Relaxed structures: Fm-3m NdSb(100) on Fm-3m CdO(100)

1 cell of NdSb(100) on 2 of CdO(100), with [01-1] along [001]; the film is strained by +4.2% and +4.2% in the plane and −1.0% along its normal. The learned potential PET-MAD placed the film on the substrate, for up to three pairs of terminations. DFT then relaxed up to 6 Å on each side of the interface, with the rest of the substrate held and the rest of the film rigid, and the same atoms of each slab alone.

The interface (20 Cd, 4 Nd, 20 O and 4 Sb atoms), relaxed in r2SCAN+rVV10:
48
Lattice="3.3274 3.3274 0 -3.3274 3.3274 0 0 0 48" pbc="T T F"
O 0 3.326 7.082
Cd -1.663 4.989 7.089
Cd 1.664 4.989 7.089
O 0 6.654 7.082
O 1.66 1.662 9.425
Cd -0.003 3.325 9.413
Cd 3.325 3.325 9.413
O 1.66 4.989 9.425
O 0 0 11.753
Cd -1.664 1.664 11.753
Cd 1.664 1.664 11.753
O 0 3.327 11.753
Cd 0 0 14.106
O -1.664 1.664 14.106
O 1.664 1.664 14.106
Cd 0 3.327 14.106
O 0 0 16.459
Cd -1.664 1.664 16.459
Cd 1.664 1.664 16.459
O 0 3.327 16.459
Cd 0 0 18.812
O -1.664 1.664 18.812
O 1.664 1.664 18.812
Cd 0 3.327 18.812
O 0 0 21.164
Cd -1.664 1.664 21.164
Cd 1.664 1.664 21.164
O 0 3.327 21.164
Cd 0 0 23.517
O -1.664 1.664 23.517
O 1.664 1.664 23.517
Cd 0 3.327 23.517
Cd 1.663 4.99 25.816
Cd 1.663 1.663 25.851
O -0.001 3.327 25.901
O 3.326 3.326 25.901
O 1.663 4.99 28.025
Cd -0.001 3.326 28.25
Cd 3.325 3.325 28.25
O 1.66 1.661 28.651
Nd 1.655 1.657 31
Sb 1.653 4.983 31.041
Sb 1.652 1.652 34.267
Nd 1.652 4.979 34.262
Nd -1.673 4.978 37.444
Sb 1.647 4.979 37.401
Nd 1.653 4.982 40.541
Sb 1.654 1.653 40.708

The strained slab of Fm-3m NdSb(100) alone (4 Nd and 4 Sb atoms), relaxed in r2SCAN+rVV10:
8
Lattice="3.3274 3.3274 0 -3.3274 3.3274 0 0 0 23.04" pbc="T T F"
Sb 1.645 4.976 6.755
Nd 1.645 1.648 6.932
Nd 1.646 4.972 9.949
Sb 1.645 1.645 10.005
Sb 1.64 4.968 13.122
Nd -1.68 4.967 13.165
Nd 1.646 4.971 16.262
Sb -1.681 4.97 16.429
